Relaxed structures: Pnma SrZrO3(001) on F-43m TiCoSb(110)

1 cell of SrZrO3(001) on 2 of TiCoSb(110), with [100] along [001]; the film is strained by +0.7% and +0.2% in the plane and −0.3% along its normal. The learned potential PET-MAD placed the film on the substrate, for up to three pairs of terminations. DFT then relaxed up to 6 Å on each side of the interface, with the rest of the substrate held and the rest of the film rigid, and the same atoms of each slab alone.

The interface (22 Co, 42 O, 22 Sb, 14 Sr, 22 Ti and 14 Zr atoms), relaxed in r2SCAN+rVV10:
136
Lattice="0 5.8395 0 -8.2583 0 0 0 0 56" pbc="T T F"
Sb -4.133 2.806 7.201
Sb -0.004 2.806 7.201
Co -6.198 4.296 7.548
Co -2.069 4.296 7.548
Ti -4.13 5.751 7.514
Ti -0.001 5.751 7.514
Co -4.132 1.406 9.428
Co -0.003 1.406 9.428
Ti -6.192 2.919 9.359
Ti -2.063 2.919 9.359
Sb -6.196 5.836 9.475
Sb -2.067 5.836 9.475
Sb -4.131 2.91 11.466
Sb -0.002 2.91 11.466
Co -6.195 4.369 11.517
Co -2.066 4.369 11.517
Ti -8.257 5.83 11.505
Ti -4.128 5.83 11.505
Sb -6.194 0 13.542
Sb -2.065 0 13.542
Co -4.129 1.46 13.542
Co 0 1.46 13.542
Ti -6.194 2.92 13.542
Ti -2.065 2.92 13.542
Ti -4.129 0 15.606
Ti 0 0 15.606
Sb -4.129 2.92 15.606
Sb 0 2.92 15.606
Co -6.194 4.38 15.606
Co -2.065 4.38 15.606
Sb -6.194 0 17.671
Sb -2.065 0 17.671
Co -4.129 1.46 17.671
Co 0 1.46 17.671
Ti -6.194 2.92 17.671
Ti -2.065 2.92 17.671
Ti -4.129 0 19.735
Ti 0 0 19.735
Sb -4.129 2.92 19.735
Sb 0 2.92 19.735
Co -6.194 4.38 19.735
Co -2.065 4.38 19.735
Sb -6.194 0 21.8
Sb -2.065 0 21.8
Co -4.129 1.46 21.8
Co 0 1.46 21.8
Ti -6.194 2.92 21.8
Ti -2.065 2.92 21.8
Co -6.194 4.381 23.849
Ti -4.122 0.001 23.866
Ti -0.007 0.001 23.866
Sb -4.126 2.919 23.867
Sb -0.002 2.919 23.867
Co -2.064 4.385 23.872
Sb -6.194 0.029 25.877
Sb -2.064 0.018 25.928
Co -4.122 1.428 25.91
Co -0.007 1.428 25.91
Ti -6.194 2.946 25.935
Ti -2.064 2.95 25.957
Co -6.193 4.25 27.765
Co -2.064 4.312 27.903
Ti -8.227 5.61 27.925
Ti -4.161 5.61 27.924
Sb -4.123 2.754 28.076
Sb -0.006 2.754 28.076
O -8.053 5.787 29.776
O -4.334 5.788 29.775
Sr -2.064 1.081 30.499
Sr -6.194 1.306 30.733
O -2.064 4.254 30.766
Zr -4.118 4.079 30.918
Zr -0.01 4.079 30.92
O -6.193 3.844 31.206
O -3.842 2.241 31.9
O -0.287 2.24 31.9
O -3.997 5.138 32.622
O -0.131 5.137 32.624
O -6.194 1.086 33.279
Zr -8.254 1.132 33.661
Zr -4.133 1.131 33.659
Sr -2.064 3.875 33.658
Sr -6.192 4.246 33.753
O -2.065 1.199 34.045
O -7.989 2.809 34.889
O -4.398 2.803 34.894
O -7.945 5.749 35.342
O -4.446 5.739 35.335
O -2.064 4.184 36.147
Sr -6.192 1.328 36.518
Sr -2.065 0.96 36.599
Zr -4.129 4.066 36.558
Zr 0.001 4.064 36.559
O -6.194 3.951 36.969
O -3.81 2.39 37.782
O -0.313 2.381 37.775
O -3.817 5.308 38.218
O -0.311 5.3 38.225
O -6.194 1.036 39.03
Zr -4.129 1.146 39.441
Zr 0 1.145 39.441
Sr -2.065 3.88 39.401
Sr -6.191 4.247 39.481
O -2.064 1.258 39.852
O -7.948 2.829 40.657
O -4.444 2.819 40.665
O -7.945 5.749 41.106
O -4.446 5.739 41.099
O -2.064 4.184 41.911
Sr -6.192 1.328 42.283
Zr -4.129 4.066 42.323
Zr 0.001 4.064 42.323
Sr -2.065 0.96 42.363
O -6.194 3.951 42.733
O -3.81 2.39 43.546
O -0.313 2.381 43.539
O -3.817 5.308 43.983
O -0.311 5.3 43.989
O -6.192 1.031 44.837
Zr -4.12 1.109 45.233
Zr -0.008 1.107 45.232
Sr -2.066 3.871 45.155
Sr -6.195 4.259 45.196
O -2.063 1.315 45.617
O -8.017 2.954 46.279
O -4.372 2.956 46.28
O -8.07 5.791 46.916
O -4.312 5.792 46.917
Zr -8.214 3.83 48.032
Zr -4.171 3.83 48.034
O -2.062 4.246 48.012
Sr -2.063 0.988 48.115
Sr -6.192 1.016 48.281
O -6.192 4.27 48.44
O -4.073 2.158 48.983
O -0.048 2.157 48.981

The strained slab of Pnma SrZrO3(001) alone (42 O, 14 Sr and 14 Zr atoms), relaxed in r2SCAN+rVV10:
70
Lattice="0 5.8395 0 -8.2583 0 0 0 0 33.6" pbc="T T F"
O -8.209 0.249 7.258
O -4.176 0.25 7.257
O -2.063 3.967 7.79
Sr -2.063 1.406 7.945
Sr -6.193 1.427 8.124
O -6.192 4.012 8.225
Zr -4.083 4.417 8.206
Zr -0.043 4.417 8.208
O -3.947 2.464 9.328
O -0.18 2.463 9.327
O -3.879 5.291 9.958
O -0.246 5.291 9.96
O -6.192 1.087 10.615
Zr -8.249 1.294 11.011
Zr -4.136 1.294 11.009
Sr -2.063 3.976 11.04
Sr -6.191 4.365 11.078
O -2.063 1.38 11.401
O -7.942 2.934 12.255
O -4.443 2.928 12.26
O -7.944 0.033 12.7
O -4.445 0.024 12.693
O -2.063 4.308 13.505
Sr -6.191 1.451 13.877
Zr -8.257 4.188 13.917
Zr -4.128 4.19 13.916
Sr -2.064 1.083 13.957
O -6.193 4.075 14.327
O -3.81 2.514 15.14
O -0.312 2.505 15.133
O -3.816 5.432 15.577
O -0.31 5.424 15.583
O -6.194 1.16 16.388
Zr -8.257 1.268 16.799
Zr -4.129 1.269 16.799
Sr -2.065 4.004 16.759
Sr -6.19 4.371 16.839
O -2.063 1.381 17.211
O -4.444 2.943 18.023
O -7.947 2.953 18.016
O -7.944 0.033 18.464
O -4.445 0.024 18.457
O -2.063 4.308 19.269
Sr -6.191 1.451 19.641
Sr -2.064 1.083 19.721
Zr -8.257 4.188 19.681
Zr -4.128 4.19 19.681
O -6.193 4.075 20.092
O -3.81 2.514 20.904
O -0.312 2.505 20.897
O -3.816 5.432 21.341
O -0.31 5.424 21.347
O -6.191 1.155 22.195
Sr -2.065 3.994 22.514
Zr -4.12 1.232 22.591
Zr -0.007 1.23 22.59
Sr -6.194 4.383 22.554
O -2.062 1.439 22.975
O -8.016 3.078 23.637
O -4.371 3.079 23.638
O -8.069 0.076 24.274
O -4.311 0.076 24.275
Zr -8.213 3.954 25.39
Zr -4.17 3.954 25.392
O -2.061 4.369 25.37
Sr -2.063 1.111 25.473
Sr -6.191 1.14 25.639
O -6.191 4.394 25.798
O -4.072 2.281 26.341
O -0.047 2.28 26.339

The interface (22 Co, 42 O, 22 Sb, 14 Sr, 22 Ti and 14 Zr atoms), relaxed in r2SCAN+rVV10:
136
Lattice="0 5.8395 0 -8.2583 0 0 0 0 56" pbc="T T F"
Sb -4.133 2.806 7.007
Sb -0.004 2.806 7.007
Ti -4.13 5.751 7.32
Ti -0.001 5.751 7.32
Co -6.198 4.296 7.353
Co -2.069 4.296 7.353
Co -4.132 1.406 9.234
Co -0.003 1.406 9.234
Ti -6.192 2.919 9.165
Ti -2.063 2.919 9.165
Sb -6.196 5.836 9.281
Sb -2.067 5.836 9.281
Sb -4.131 2.91 11.272
Sb -0.002 2.91 11.272
Co -6.195 4.369 11.323
Co -2.066 4.369 11.323
Ti -8.257 5.83 11.311
Ti -4.128 5.83 11.311
Sb -6.194 0 13.348
Sb -2.065 0 13.348
Co -4.129 1.46 13.348
Co 0 1.46 13.348
Ti -6.194 2.92 13.348
Ti -2.065 2.92 13.348
Ti -4.129 0 15.412
Ti 0 0 15.412
Sb -4.129 2.92 15.412
Sb 0 2.92 15.412
Co -6.194 4.38 15.412
Co -2.065 4.38 15.412
Sb -6.194 0 17.477
Sb -2.065 0 17.477
Co -4.129 1.46 17.477
Co 0 1.46 17.477
Ti -6.194 2.92 17.477
Ti -2.065 2.92 17.477
Ti -4.129 0 19.541
Ti 0 0 19.541
Sb -4.129 2.92 19.541
Sb 0 2.92 19.541
Co -6.194 4.38 19.541
Co -2.065 4.38 19.541
Sb -6.194 0 21.606
Sb -2.065 0 21.606
Co -4.129 1.46 21.606
Co 0 1.46 21.606
Ti -6.194 2.92 21.606
Ti -2.065 2.92 21.606
Sb -4.129 2.917 23.674
Sb 0 2.917 23.673
Co -6.194 4.384 23.658
Co -2.065 4.384 23.654
Ti -8.257 5.836 23.667
Ti -4.131 5.836 23.667
Sb -6.194 0.04 25.699
Sb -2.065 0.039 25.689
Co -4.131 1.431 25.721
Co 0.001 1.431 25.721
Ti -6.194 2.94 25.753
Ti -2.065 2.943 25.751
Co -2.065 4.232 27.537
Co -6.195 4.259 27.565
Ti -4.117 5.589 27.759
Ti -0.014 5.588 27.758
Sb -8.251 2.741 27.91
Sb -4.137 2.742 27.91
O -4.008 5.617 29.633
O -0.128 5.616 29.632
Sr -6.197 4.531 30.546
Sr -2.068 4.319 30.672
O -6.197 1.434 30.756
Zr -8.252 1.495 30.769
Zr -4.142 1.495 30.771
O -2.067 1.698 31.034
O -8.062 3.342 31.764
O -4.333 3.342 31.764
O -8.138 0.398 32.474
O -4.255 0.398 32.476
O -2.068 4.491 33.199
Sr -6.197 1.656 33.521
Zr -4.12 4.427 33.546
Zr -0.016 4.428 33.545
Sr -2.067 1.322 33.613
O -6.197 4.358 33.88
O -3.866 2.746 34.765
O -0.27 2.752 34.77
O -3.819 5.655 35.221
O -0.32 5.665 35.214
O -6.197 1.38 36.026
Zr -4.132 1.5 36.438
Zr -0.003 1.498 36.438
Sr -2.067 4.237 36.398
Sr -6.198 4.605 36.478
O -2.068 1.613 36.849
O -7.943 3.174 37.662
O -4.446 3.183 37.654
O -7.949 0.256 38.098
O -4.444 0.264 38.104
O -2.069 4.528 38.909
Sr -6.198 1.684 39.28
Zr -4.133 4.42 39.32
Zr -0.004 4.419 39.32
Sr -2.066 1.317 39.36
O -6.197 4.307 39.732
O -3.822 2.735 40.537
O -0.319 2.745 40.544
O -3.819 5.655 40.985
O -0.32 5.665 40.978
O -6.197 1.38 41.79
Zr -4.132 1.5 42.202
Zr -0.003 1.498 42.202
Sr -2.067 4.237 42.162
Sr -6.198 4.605 42.243
O -2.068 1.613 42.613
O -7.943 3.174 43.426
O -4.446 3.183 43.419
O -7.949 0.256 43.862
O -4.444 0.264 43.868
O -2.08 4.399 44.683
Sr -2.034 1.422 45.093
Sr -6.2 1.655 45.089
Zr -0.004 4.396 45.088
Zr -4.132 4.465 45.102
O -6.198 4.361 45.477
O -3.952 2.615 46.169
O -0.454 0.07 46.442
O -0.189 2.958 46.581
O -3.868 5.584 46.844
O -6.202 1.355 47.792
Zr -4.096 1.7 47.915
Zr -0.065 1.17 48.002
Sr -6.157 4.463 47.989
Sr -2.022 4.299 48.068
O -2.053 1.617 48.321
O -4.239 3.354 48.903
O -8.209 5.365 49.027

The strained slab of Pnma SrZrO3(001) alone (42 O, 14 Sr and 14 Zr atoms), relaxed in r2SCAN+rVV10:
70
Lattice="0 5.8395 0 -8.2583 0 0 0 0 33.6" pbc="T T F"
O -4.084 5.475 7.176
O -0.054 5.475 7.175
O -6.198 1.757 7.711
Sr -6.198 4.318 7.859
Sr -2.07 4.296 8.044
Zr -8.218 1.306 8.126
Zr -4.178 1.307 8.128
O -2.069 1.712 8.144
O -8.079 3.26 9.246
O -4.318 3.26 9.245
O -8.015 0.433 9.878
O -4.38 0.433 9.88
O -2.069 4.635 10.534
Zr -4.126 4.428 10.93
Zr -0.012 4.429 10.928
Sr -2.068 1.356 11
Sr -6.198 1.747 10.96
O -6.199 4.343 11.32
O -3.819 2.788 12.174
O -0.319 2.794 12.179
O -3.821 5.689 12.619
O -0.322 5.699 12.612
O -6.198 1.414 13.424
Zr -4.134 1.534 13.836
Zr -0.005 1.532 13.836
Sr -2.068 4.271 13.796
Sr -6.199 4.639 13.876
O -2.07 1.647 14.247
O -7.945 3.208 15.06
O -4.447 3.217 15.052
O -7.951 0.29 15.496
O -4.445 0.298 15.502
O -2.07 4.562 16.308
Sr -6.199 1.718 16.678
Zr -4.134 4.454 16.718
Zr -0.005 4.453 16.718
Sr -2.067 1.351 16.758
O -6.198 4.341 17.13
O -3.824 2.769 17.935
O -0.32 2.779 17.942
O -3.821 5.689 18.383
O -0.322 5.699 18.376
O -6.198 1.414 19.188
Zr -4.134 1.534 19.6
Zr -0.005 1.532 19.6
Sr -2.068 4.271 19.56
Sr -6.199 4.639 19.641
O -2.07 1.647 20.011
O -7.945 3.208 20.824
O -4.447 3.217 20.817
O -7.951 0.29 21.26
O -4.445 0.298 21.267
O -2.081 4.433 22.081
Sr -2.035 1.456 22.491
Sr -6.202 1.689 22.487
Zr -0.006 4.431 22.486
Zr -4.133 4.499 22.5
O -6.2 4.395 22.875
O -3.953 2.649 23.567
O -0.455 0.104 23.84
O -0.19 2.992 23.979
O -3.869 5.618 24.242
O -6.203 1.389 25.19
Zr -4.097 1.734 25.313
Zr -0.067 1.204 25.401
Sr -6.158 4.497 25.387
Sr -2.023 4.333 25.466
O -2.054 1.651 25.719
O -4.24 3.388 26.301
O -8.211 5.399 26.425
